Relaxed surfaces of Tl4In2Se5 (Pna21)

Miller indices refer to the conventional cell with roughly a = 7.0 Å, b = 12.2 Å, c = 14.7 Å. A slab's termination, or an adsorbate's site, needn't be the most stable one. Unless it was free, the lattice is the bulk crystal's, which may come from another functional.

A (001) slab (8 In, 20 Se and 16 Tl atoms), relaxed in r2SCAN+rVV10 with the first 16 atoms held:
44
Lattice="7.0649 0 0 0 12.4049 0 0 0 29.067" pbc="T T F"
Se 2.516 8.105 11.527
Se 6.049 10.503 11.527
Se 6.147 6.36 12.419
Se 2.614 12.248 12.419
Se 6.235 2.127 12.605
Se 2.703 4.075 12.605
Tl 4.312 8.519 14.422
Tl 0.78 10.088 14.422
Tl 1.453 6.717 14.645
Tl 4.986 11.891 14.645
Tl 1.178 1.362 15.226
Tl 4.71 4.84 15.226
Se 4.104 1.96 15.763
Se 0.571 4.243 15.763
Se 6.465 8.094 16.454
Se 2.933 10.513 16.454
Tl 2.191 1.353 7.615
Tl 5.723 4.849 7.615
Tl 2.461 7.771 8.048
Tl 5.994 10.836 8.048
Se 6.425 7.857 8.337
Se 2.893 10.75 8.337
Se 4.576 2.047 9.095
Se 1.044 4.155 9.095
Tl 0.245 0.751 10.187
Tl 3.777 5.451 10.187
In 7.049 8.198 10.779
In 3.517 10.41 10.779
In 3.843 1.981 11.528
In 0.31 4.221 11.528
Tl 3.256 6.827 17.704
Tl 6.788 11.78 17.704
In 3.634 1.898 18.232
In 0.102 4.304 18.232
In 6.708 8.305 19.006
In 3.176 10.302 19.006
Se 1.132 2.046 19.145
Se 4.665 4.157 19.145
Se 4.523 0.053 19.804
Se 0.991 6.149 19.804
Se 4.354 8.255 20.087
Se 0.822 10.352 20.087
Tl 6.013 2.176 21.285
Tl 2.481 4.026 21.285

A (010) slab (8 In, 20 Se and 16 Tl atoms), relaxed in r2SCAN+rVV10 with the first 22 atoms held:
44
Lattice="7.0649 0 0 0 14.8894 0 0 0 27.8332" pbc="T T F"
Tl 0.78 10.736 11.6
Se 0.83 5.109 11.789
In 3.21 6.166 11.931
In 3.544 14.363 11.905
Se 2.961 1.95 11.957
Se 2.933 8.704 12.025
Se 6.049 13.631 12.014
Tl 5.887 2.487 12.554
Tl 6.692 7.445 13.297
Tl 4.986 10.513 13.402
Se 2.614 12.739 13.759
Se 4.451 5.294 14.074
Tl 2.079 3.069 14.431
Tl 0.373 0 14.536
Tl 1.178 9.932 15.279
Se 4.132 1.259 15.808
Se 1.016 6.186 15.819
In 3.521 6.918 15.928
Se 4.104 9.395 15.876
In 3.854 13.61 15.902
Se 6.235 12.553 16.044
Tl 6.285 3.291 16.234
Tl 5.518 3.796 7.199
Se 0.895 5.425 7.587
Tl 2.543 7.796 8.295
Tl 2.338 2.889 8.913
Se 6.43 2.085 9.525
Se 6.834 8.817 9.515
Se 4.307 5.417 9.696
In 6.769 6.258 9.713
Se 2.426 13.429 9.722
Tl 4.307 10.288 9.813
In 0.418 14.858 10.265
In 6.647 7.414 17.568
Tl 2.758 2.843 18.02
Se 4.639 5.984 18.112
Se 2.758 12.861 18.137
In 0.296 13.703 18.12
Se 0.231 1.372 18.318
Se 0.634 9.53 18.308
Tl 4.727 10.334 18.921
Tl 4.521 0.352 19.539
Se 6.17 12.87 20.246
Tl 1.547 11.241 20.635

A (001) slab (8 In, 20 Se and 16 Tl atoms), relaxed in r2SCAN+rVV10 with the first 16 atoms held:
44
Lattice="7.0649 0 0 0 12.4049 0 0 0 29.2894" pbc="T T F"
Se 2.516 8.105 11.75
Se 6.049 10.503 11.75
Se 6.147 6.36 12.642
Se 2.614 12.248 12.642
Se 6.235 2.127 12.827
Se 2.703 4.075 12.827
Tl 4.312 8.519 14.645
Tl 0.78 10.088 14.645
Tl 1.453 6.717 14.867
Tl 4.986 11.891 14.867
Tl 1.178 1.362 15.449
Tl 4.71 4.84 15.449
Se 4.104 1.96 15.985
Se 0.571 4.243 15.985
Se 6.465 8.094 16.676
Se 2.933 10.513 16.676
Tl 2.883 3.817 7.448
Tl 1.879 0.69 7.813
Tl 5.744 5.348 7.769
Tl 2.465 7.594 8.322
Tl 5.964 11.024 8.337
Se 6.528 8.028 8.528
Se 2.986 10.518 8.523
Se 4.292 1.876 9.198
Se 0.703 4.09 9.302
Tl 0.367 0.708 10.619
Tl 3.95 5.564 10.636
In 7.062 8.21 11.03
In 3.523 10.409 11.039
In 3.846 1.978 11.727
In 0.327 4.232 11.828
Tl 6.674 11.58 17.828
Tl 3.191 6.566 18.02
In 3.567 1.891 18.503
In 0.02 4.185 18.486
Se 0.993 1.791 18.995
In 3.172 10.231 19.247
In 6.735 8.099 19.275
Se 4.635 4.093 19.425
Se 4.547 12.373 19.934
Se 1.026 6.004 20.014
Se 4.325 8.139 20.243
Se 0.77 10.274 20.207
Tl 6.211 2.101 21.447

A (011) slab (16 In, 40 Se and 32 Tl atoms), relaxed in r2SCAN+rVV10 with the first 48 atoms held:
88
Lattice="7.0649 0 0 0 19.3798 0 0 0 33.1319" pbc="T T F"
Tl 1.178 5.003 11.746
Tl 2.355 14.693 11.746
Tl 6.692 1.824 11.816
Tl 3.905 11.514 11.816
Se 2.703 8.754 12.153
Se 0.83 18.444 12.153
Se 4.104 4.973 12.549
Se 6.494 14.663 12.549
Se 4.451 0.669 13.789
Se 6.147 10.359 13.789
In 3.521 3.104 14.175
In 0.011 12.794 14.175
Se 0.571 6.435 14.303
Se 2.961 16.125 14.303
Tl 4.71 7.23 14.418
Tl 5.887 16.92 14.418
Se 1.016 2.471 14.559
Se 2.516 12.161 14.559
Tl 1.453 8.878 15.488
Tl 2.079 18.567 15.488
In 7.054 4.498 15.849
In 3.544 14.188 15.849
Se 4.549 4.006 16.401
Se 6.049 13.696 16.401
Tl 6.285 0.512 16.731
Tl 4.312 10.202 16.731
Tl 3.159 6.588 17.533
Tl 0.373 16.277 17.533
Se 6.465 8.369 17.704
Se 4.132 18.059 17.704
Tl 2.753 1.516 17.936
Tl 0.78 11.206 17.936
Se 0.918 4.438 18.313
Se 2.614 14.128 18.313
In 6.743 6.479 19.401
In 3.854 16.169 19.401
Tl 5.612 2.5 19.463
Tl 4.986 12.19 19.463
Se 0.6 0.228 19.563
Se 2.933 9.918 19.563
Se 4.362 5.758 20.187
Se 6.235 15.448 20.187
In 3.21 7.907 21.115
In 0.322 17.597 21.115
Tl 2.355 3.254 21.277
Tl 1.178 12.944 21.277
Se 0.83 7.005 21.683
Se 2.703 16.694 21.683
Tl 2.517 7.744 6.479
Tl 1.016 17.434 6.479
Tl 6.884 9.272 8
Tl 3.714 18.962 8
Se 6.682 0.184 8.063
Se 3.916 9.874 8.063
Tl 0.877 2.939 8.456
Tl 2.655 12.629 8.456
Se 2.661 5.996 8.845
Se 0.872 15.686 8.845
Tl 5.013 4.334 9.788
Tl 5.584 14.024 9.788
Se 3.182 1.855 9.934
In 3.774 8.052 9.899
Se 0.351 11.545 9.934
In 6.824 17.741 9.899
Se 6.271 7.522 10.503
Se 4.326 17.212 10.503
In 0.315 9.595 11.601
In 3.218 19.285 11.601
Tl 3.998 0.004 21.149
Tl 6.599 9.694 21.149
Se 6.119 3.003 22.298
Se 4.479 12.693 22.298
Se 4.407 8.589 23.328
Se 6.19 18.279 23.328
Se 2.674 0.629 23.827
Se 0.859 10.319 23.827
In 0.176 1.278 23.893
Se 2.89 4.739 23.879
In 3.357 10.968 23.893
Se 0.643 14.429 23.879
Tl 6.026 5.561 24.013
Tl 4.571 15.251 24.013
In 4.198 2.652 24.417
In 6.399 12.342 24.417
Tl 2.05 7.403 24.979
Tl 1.482 17.092 24.979
Se 6.116 2.202 26.022
Se 4.482 11.892 26.022

A (112) slab (24 In, 60 Se and 48 Tl atoms), relaxed in r2SCAN+rVV10 with the first 54 atoms held:
132
Lattice="14.2757 0 0 -7.2829 19.2989 0 0 0 29.4815" pbc="T T F"
In 3.778 0.425 11.679
Tl 2.166 4.226 11.936
Tl 8.765 13.531 12.005
In -0.182 9.718 12.111
Se 9.629 9.713 12.084
Se 1.302 1.086 12.247
Tl -0.354 17.632 12.204
Tl 10.197 3.903 12.329
Se 8.713 0.987 12.367
Tl 0.601 14.232 12.419
Se 7.611 5.057 12.687
Tl 2.918 7.571 12.704
Tl -6.415 17.242 12.678
Se 2.204 10.512 12.809
Se -3.095 15.234 13.134
Tl 11.133 7.18 13.178
Se 4.982 18.239 13.447
Se 5.797 8.515 13.537
Se 3.404 14.075 13.453
Tl 12.793 2.297 13.926
Se -0.047 4.921 13.938
Tl -2.914 12.269 13.885
Se -2.259 19.244 13.921
Se 3.879 3.823 14.184
Tl 5.117 11.945 14.278
Se -1.237 9.173 14.433
Tl 6.682 2.837 14.535
In 7.277 6.662 14.634
Se 7.33 14.043 14.578
In 3.647 16.324 14.619
Se -0.328 12.841 14.95
Se 1.15 17.041 14.899
In -3.314 17.068 14.899
Tl 8.38 11.085 14.972
In 0.008 7.063 15.331
Se 10.378 3.73 15.382
Se -5.7 17.905 15.546
Tl 1.912 1.979 15.576
Tl 9.682 0.838 15.696
Se 9.349 7.845 15.752
Se 2.484 7.746 15.872
Tl 1.875 11.184 16.115
In 3.636 5.395 16.17
In 0.005 15.057 16.155
In 7.275 15.818 16.415
Tl 12.945 0.321 16.673
Tl 5.269 9.626 16.741
Se 6.133 5.808 16.821
In 10.597 5.812 16.847
Se 4.799 16.479 16.983
Se -2.066 16.38 17.103
Tl -0.582 19.296 17.065
Tl -2.896 10.326 17.155
Se -1.293 6.607 17.545
Tl 1.572 1.69 6.537
Tl 9.308 11.187 6.654
Tl 2.369 11.88 7.211
Tl 9.842 2.536 7.532
Tl 4.318 18.837 7.773
Tl 4.652 0.895 8.017
Se -3.142 9.274 7.997
Se 7.678 0.405 8.168
Tl 6.154 10.671 8.171
Se -6.876 18.696 8.167
Tl -0.295 10.114 8.44
Se 0.937 3.511 8.714
Se 3.433 9.464 8.708
Tl 0.347 16.864 8.926
Se -4.656 12.971 8.979
Se 7.249 8.108 9.204
Tl 2.407 6.642 9.33
Se 8.358 4.2 9.372
Tl -5.706 16.385 9.538
Se 2.581 13.404 9.669
In 0.21 1.334 9.849
Tl 9.967 7.085 9.856
Se 3.112 17.032 9.91
Se -3.129 17.888 9.91
In -3.587 10.86 9.967
Se 11.898 1.707 10.154
In 7.493 1.941 10.238
Tl -2.258 14.841 10.186
Tl 5.779 5.674 10.388
Se -0.191 7.818 10.391
In 3.414 11.195 10.619
Se 4.957 2.488 10.666
Tl -1.156 4.928 10.746
Tl 4.99 14.888 10.948
Se -1.354 11.777 11.065
Se 5.979 11.655 11.22
In 7.124 9.304 11.445
In 3.518 19.016 11.425
Tl -4.055 13.793 16.832
Tl 4.145 13.53 17.266
Se 4.072 1.025 17.447
Tl -0.487 3.758 17.369
Tl 7.87 3.349 17.727
Se -0.067 10.006 17.982
Se 7.91 11.443 18.073
Se 2.509 4.668 18.426
Se 1.219 14.261 18.351
Se 10.592 0.907 18.626
Tl 1.752 17.534 18.642
Se 8.362 15.37 18.726
Tl 7.887 8.327 18.753
Se -6.966 18.97 19.013
Se 9.762 5.223 19.277
In -0.149 12.14 19.334
In 4.036 2.702 19.369
Se -2.601 13.021 19.431
Tl 1.492 8.019 19.456
Se 4.008 9.75 19.466
Tl -3.902 18.236 19.584
Tl 4.969 6.533 19.675
Se 10.522 8.984 19.748
In 7.125 13.321 19.785
Tl 4.856 17.716 20.042
In 10.906 2.975 20.14
In 9.748 11.357 20.165
Se 4.66 14.005 20.241
Se -0.549 18.763 20.224
Tl -1.138 15.573 20.272
In 0.625 1.741 20.381
Se 6.202 3.702 20.388
In 3.246 11.889 20.517
Se -0.921 3.721 20.617
Tl -1.958 6.831 20.636
In 7.675 1.638 20.98
Se 2.879 1.721 21.482
Se 1.005 12.115 21.645
Se 8.285 12.45 21.895
Se 9.671 2.347 22.312

A (110) slab (16 In, 40 Se and 32 Tl atoms), relaxed in r2SCAN+rVV10 with the first 28 atoms held:
88
Lattice="14.2757 0 0 0 14.8894 0 0 0 25.7568" pbc="T T F"
Se 3.834 6.185 11.315
Se 3.879 12.939 11.374
In 3.778 8.724 11.603
Se 1.302 9.595 11.621
Se 8.713 9.595 11.776
In 3.636 0.527 11.906
Tl 7.865 4.376 11.909
In 10.785 7.971 11.886
Se 6.133 1.259 12.146
Tl 12.793 11.598 12.146
In 10.597 1.279 12.163
Se 12.983 2.336 12.196
Tl 6.682 12.402 12.272
Tl 1.621 4.376 12.418
Se 10.451 5.494 12.367
Se 10.378 13.63 12.358
Tl 6.929 7.445 13.339
Tl 4.884 4.154 13.501
Se 5.024 9.781 13.638
Tl 1.912 12.402 13.621
Se 12.265 8.703 13.911
Tl 13.697 0 13.987
Se 2.301 1.259 14.029
Tl 0.868 7.445 13.953
Se 9.542 2.336 14.302
Tl 12.654 4.958 14.319
Tl 9.682 11.598 14.439
Tl 7.637 0 14.601
Tl 6.139 11.57 7.25
Tl 10.031 7.25 7.417
Tl 8.452 3.66 7.474
Se 8.557 9.815 7.548
Se 1.264 8.367 7.647
Tl 13.505 10.494 7.661
Se 6.127 1.663 7.779
Se 13.162 2.253 8.069
Tl 1.087 4.344 8.116
Tl 3.993 6.971 8.246
Tl 3.866 14.661 8.321
Tl 11.452 14.697 8.605
Se 7.757 6.104 9.28
Tl 2.11 11.7 9.324
Tl 11.397 4.731 9.492
Se 5.04 9.586 9.484
Se 7.489 12.986 9.45
Se 11.96 8.644 9.633
In 7.509 8.679 9.604
Tl 10.166 11.621 9.647
Tl 5.262 3.833 9.749
In 7.261 0.588 9.84
In 0.217 7.887 9.904
Se 9.397 2.105 10.008
In 14.236 1.235 10.148
Se 2.492 2.043 10.097
Se 14.032 13.556 10.171
Se 14.081 5.471 10.574
Se 4.208 12.981 15.596
Se 8.363 8.702 15.712
Tl 8.138 4.901 15.803
Se 4.66 6.432 15.787
In 3.893 8.93 15.838
Tl 12.848 11.861 15.79
Se 1.445 9.784 15.864
In 3.816 0.556 16.041
In 10.828 7.949 16.032
Tl 2.05 4.152 16.086
Se 5.806 2.278 16.19
In 10.707 1.235 16.378
Se 13.166 2.147 16.445
Tl 6.9 11.89 16.49
Se 10.92 5.473 16.619
Se 10.367 13.614 16.635
In 6.637 7.63 17.395
In 14.221 8.305 17.359
In 0.359 0.367 17.557
Se 12.039 9.521 17.767
In 7.25 1.027 17.899
Se 0.69 6.045 17.995
Se 5.171 9.714 17.951
Se 0.158 12.859 17.992
Se 2.562 1.487 18.135
Se 9.423 2.239 18.428
Tl 4.673 4.639 18.392
Tl 3.377 12.601 18.495
Se 7.382 5.654 18.723
Tl 12.529 4.415 18.841
Se 6.677 13.757 18.938
Tl 9.761 13.976 19.563

A (100) slab (16 In, 40 Se and 32 Tl atoms), relaxed in r2SCAN+rVV10 with the first 34 atoms held:
88
Lattice="12.4049 0 0 0 14.8894 0 0 0 29.7292" pbc="T T F"
Tl 10.088 4.154 12.112
Se 10.278 9.781 12.162
Se 1.902 8.703 12.348
Se 6.045 9.595 12.25
Tl 1.362 4.958 12.51
Tl 6.717 4.376 12.785
Tl 0.514 11.821 13.411
Tl 7.565 12.402 13.687
Se 8.105 1.259 13.849
Se 12.248 2.151 13.946
Se 4.075 2.336 14.035
Tl 3.885 11.598 14.085
Se 10.513 6.185 14.265
Se 10.445 12.939 14.293
Tl 6.822 7.445 14.492
In 10.419 8.724 14.543
In 10.393 0.527 14.876
In 2.012 7.971 14.853
Tl 5.583 0 15.238
In 1.986 1.279 15.187
Se 1.96 5.494 15.436
Se 1.891 13.63 15.464
Tl 8.519 4.154 15.644
Se 8.33 9.781 15.694
Se 0.157 9.595 15.783
Se 4.3 8.703 15.881
Tl 4.84 4.958 16.042
Tl 11.891 4.376 16.318
Tl 5.688 11.821 16.944
Tl 11.043 12.402 17.219
Se 10.503 1.259 17.381
Se 6.36 2.151 17.479
Se 2.127 2.336 17.567
Tl 2.317 11.598 17.617
Se 10.118 5.473 6.86
Se 1.885 5.312 7.358
In 9.804 7.527 8.221
In 1.774 7.581 8.27
Tl 8.229 3.607 8.391
Tl 5.88 6.408 8.525
Se 8.324 9.676 8.475
Se 12.069 8.931 8.645
Tl 3.953 3.542 8.675
Se 3.841 9.006 8.837
Tl 11.99 4.519 9.074
Tl 10.484 11.839 9.608
Tl 5.573 12.011 9.711
Se 10.152 1.736 9.959
Tl 1.803 11.224 10.322
Se 8.514 6.364 10.433
Se 1.982 2.265 10.45
Se 6.152 2.101 10.65
In 8.143 8.895 10.941
Se 8.091 12.999 10.867
Se 4.441 5.528 11.229
Tl 0.025 0.235 11.317
In 8.224 0.646 11.264
Tl 11.687 7.272 11.335
In 4.171 8.049 11.276
In 3.939 1.125 11.671
Se 3.803 13.424 11.718
Se 8.602 5.98 18.011
In 8.466 8.569 18.058
Tl 12.38 7.68 18.413
Tl 0.718 14.717 18.394
In 8.234 0.604 18.453
In 4.181 8.091 18.466
Se 7.964 12.973 18.5
In 4.262 1.45 18.788
Se 4.314 5.555 18.863
Se 6.253 9.546 19.079
Se 10.423 9.71 19.279
Se 3.891 13.808 19.296
Tl 10.602 3.78 19.408
Se 2.253 9.18 19.77
Tl 6.832 4.566 20.018
Tl 1.92 4.394 20.122
Tl 0.415 11.963 20.655
Se 8.564 1.561 20.892
Se 0.336 1.486 21.085
Tl 8.452 10.987 21.054
Tl 6.525 13.853 21.205
Se 4.081 2.232 21.254
Tl 4.176 11.052 21.338
In 2.601 0.082 21.508
In 10.63 0.136 21.46
Se 10.52 12.756 22.371
Se 2.287 12.918 22.869

A (111) slab (16 In, 40 Se and 32 Tl atoms), relaxed in r2SCAN+rVV10 with the first 36 atoms held:
88
Lattice="14.2757 0 0 3.4964 16.1053 0 0 0 28.4227" pbc="T T F"
Tl 4.884 13.104 11.771
Se 12.081 2.746 12.107
Se 5.217 2.687 12.25
Se 10.732 6.909 12.595
In 3.781 8.778 12.748
Tl 12.654 13.535 12.834
Tl 3.432 0.103 12.876
Se 14.658 5.931 13.153
In 10.788 9.365 13.297
Tl 9.297 4.398 13.356
Tl 15.144 15.974 13.443
Se 5.853 10.237 13.469
Se 13.264 10.178 13.613
Tl 3.186 5.093 13.779
Se 8.768 1.048 13.885
Tl 16.048 12.23 13.891
Se 1.527 2.148 14.043
Tl 7.884 13.021 14.08
Se 6.882 6.195 14.326
Se 4.188 14.189 14.47
In 14.415 8.019 14.589
Tl 12.691 4.579 15.026
Se 2.636 8.604 15.09
In 7.101 8.616 15.114
Se 10.687 13.175 15.116
Tl 6.186 3.523 15.476
Se 9.487 9.581 15.547
Se 4.937 0.33 15.625
In 0.472 0.356 15.617
In 10.93 15.668 15.568
Se 12.362 1.346 15.989
Tl 4.369 11.576 16.059
Se 14.613 13.475 16.2
Tl 10.201 6.738 16.313
Tl 12.4 11.382 16.53
Tl 4.141 6.504 16.88
Tl 12.331 0.994 6.669
Tl 6.395 2.563 7.128
Se 11.858 3.521 8.035
Tl 1.271 1.335 8.058
Tl 11.421 15.746 8.407
Se 4.282 0.777 8.485
Se 5.078 4.796 8.456
Tl 2.558 6.417 8.941
Se 14.47 15.622 8.985
Tl 9.723 5.311 9.193
In 11.001 1.939 9.852
Se 8.42 2.532 9.862
In 4.086 2.927 9.914
Se 1.548 3.612 10.126
Tl 7.694 14.396 10.109
Se 4.078 15.844 10.519
Tl 12.928 5.745 10.774
Tl 15.951 14.051 10.855
Tl 14.496 8.907 11.009
Se 10.438 14.811 11.084
Tl 6.771 5.536 11.184
Tl 7.93 8.825 11.339
Se 2.584 10.524 11.263
Se 4.084 6.643 11.429
In 7.251 1.14 11.763
In 14.573 1.979 11.754
Se 9.636 11.056 11.783
Tl 9.285 3.346 16.842
Se 13.175 7.975 16.89
In 6.82 14.905 16.897
Se 15.015 4.336 16.983
Se 7.003 12.442 17.028
In 14.196 15.778 16.978
Tl 15.654 10.22 17.443
Tl 3.379 3.005 17.496
Se 6.219 8.788 17.608
Se 8.454 0.475 17.806
Se 1.598 0.328 17.954
Se 6.74 4.427 18.272
In 14.632 6.405 18.41
Tl 8.859 10.506 18.433
In 7.242 6.806 19.05
Se 10.804 3.087 19.238
Se 2.413 7.832 19.199
Se 9.731 7.5 19.402
Tl 14.12 2.93 19.605
In 11.205 5.454 19.771
In 3.798 6.019 20.361
Se 3.145 3.637 20.469
Se 13.498 5.965 20.701
Tl 6.249 3.533 21.112
Se 5.993 6.807 21.352

A (120) slab (24 In, 60 Se and 48 Tl atoms), relaxed in r2SCAN+rVV10 with the first 66 atoms held:
132
Lattice="14.8894 0 0 0 18.8025 0 0 0 29.2474" pbc="T T F"
Tl 7.445 5.438 10.668
Se 9.781 11.276 11.196
Tl 4.154 11.113 11.305
Tl 11.598 18.308 11.455
Se 2.336 18.145 11.564
Se 6.185 8.761 11.894
Se 12.939 8.827 11.861
Se 9.595 15.504 11.868
In 8.724 9.032 12.006
Tl 0 5.181 12.092
In 0.527 9.299 12.206
Se 2.336 3.282 12.431
Se 6.185 13.012 12.406
Se 12.939 12.988 12.476
Tl 11.598 3.195 12.607
In 8.724 13.158 12.66
Tl 4.376 15.463 12.725
In 0.527 13.392 12.899
Se 8.703 0.581 12.951
Se 2.151 7.377 12.987
Tl 11.821 6.533 13.138
Tl 4.958 5.296 13.181
Tl 4.958 0.346 13.464
Se 8.703 4.818 13.48
Tl 0 18.054 13.491
Se 1.259 11.11 13.941
Tl 7.445 16.676 13.93
Tl 12.402 15.581 13.957
Tl 12.402 10.632 14.24
Tl 4.376 9.395 14.283
Se 9.595 8.55 14.435
In 7.971 2.536 14.522
Se 1.259 15.347 14.47
Tl 11.821 0.464 14.696
In 1.279 2.769 14.761
Tl 4.154 12.733 14.814
Se 5.494 2.939 14.945
Se 13.63 2.916 15.015
Se 9.781 12.646 14.99
In 7.971 6.628 15.215
Tl 7.445 10.747 15.329
In 1.279 6.896 15.415
Se 13.63 7.167 15.528
Se 2.151 0.423 15.553
Se 5.494 7.1 15.56
Se 9.781 16.585 15.857
Tl 4.154 16.422 15.966
Tl 11.598 4.814 16.116
Se 2.336 4.652 16.225
Se 9.595 2.011 16.529
Se 12.939 14.137 16.522
Se 6.185 14.07 16.555
In 8.724 14.341 16.667
Tl 0 10.49 16.753
In 0.527 14.609 16.867
Se 2.336 8.591 17.092
Se 6.185 18.321 17.067
Se 12.939 18.298 17.137
Tl 11.598 8.504 17.268
In 8.724 18.468 17.321
Tl 4.376 1.97 17.386
Se 8.703 5.89 17.612
Se 2.151 12.687 17.648
In 0.527 18.701 17.56
Tl 11.821 11.842 17.799
Tl 4.958 5.656 18.125
Se 12.855 3.797 6.87
Se 12.402 8.063 7.512
Tl 0.124 18.558 7.498
Se 2.342 16.65 7.715
Tl 11.554 17.179 7.798
Se 8.175 14.092 8.249
Tl 11.608 1.626 8.27
Se 2.074 2.234 8.311
Tl 9.942 9.358 8.34
Tl 4.817 18.767 8.329
In 14.778 3.698 8.466
Tl 4.48 14.524 8.617
Se 8.937 18.205 8.984
Tl 12 5.506 9.336
Se 0.744 6.044 9.338
In 14.057 8.265 9.339
Tl 10.828 13.798 9.498
Tl 7.104 11.655 9.552
Tl 14.099 13.023 9.607
Se 9.694 3.274 9.84
Se 1.148 9.927 9.759
Tl 4.153 4.159 9.857
In 7.89 16.012 9.896
In 1.269 16.313 9.997
Se 13.568 16.377 10.037
Tl 3.404 7.617 10.081
Se 9.708 7.286 10.439
Se 5.483 16.68 10.414
In 8.096 1.392 10.52
Se 13.773 2.175 10.542
In 1.396 1.558 10.742
Se 5.562 1.818 10.745
Se 2.075 13.939 10.85
Tl 7.353 3.295 18.13
Se 8.692 10.253 18.097
Tl 0.157 4.501 18.38
Tl 12.542 1.986 18.569
Tl 4.718 10.187 18.614
Se 1.239 16.4 18.595
Se 9.63 13.937 19.067
Tl 4.365 14.561 19.07
Tl 12.636 15.846 19.068
In 8.16 7.988 19.171
In 7.658 12.331 19.297
Se 0.891 1.686 19.36
In 1.273 7.994 19.457
Se 13.586 8.282 19.554
Tl 11.474 5.69 19.701
In 0.914 11.75 19.752
Se 9.608 18.359 19.776
Tl 3.259 18.615 19.773
Tl 6.791 16.85 19.887
Se 2.232 5.755 20.192
Se 5.852 7.599 20.189
Se 13.589 12.689 20.284
Se 5.61 12.353 20.642
Se 9.04 3.727 20.744
In 8.11 1.376 20.822
Se 2.409 9.994 20.774
Tl 4.229 3.274 20.961
Tl 12.019 10.227 21.091
Se 9.521 7.369 21.323
Se 5.888 0.537 21.477
In 7.447 5.752 21.602
Tl 3.745 7.095 22.519
Se 5.683 4.799 23.077
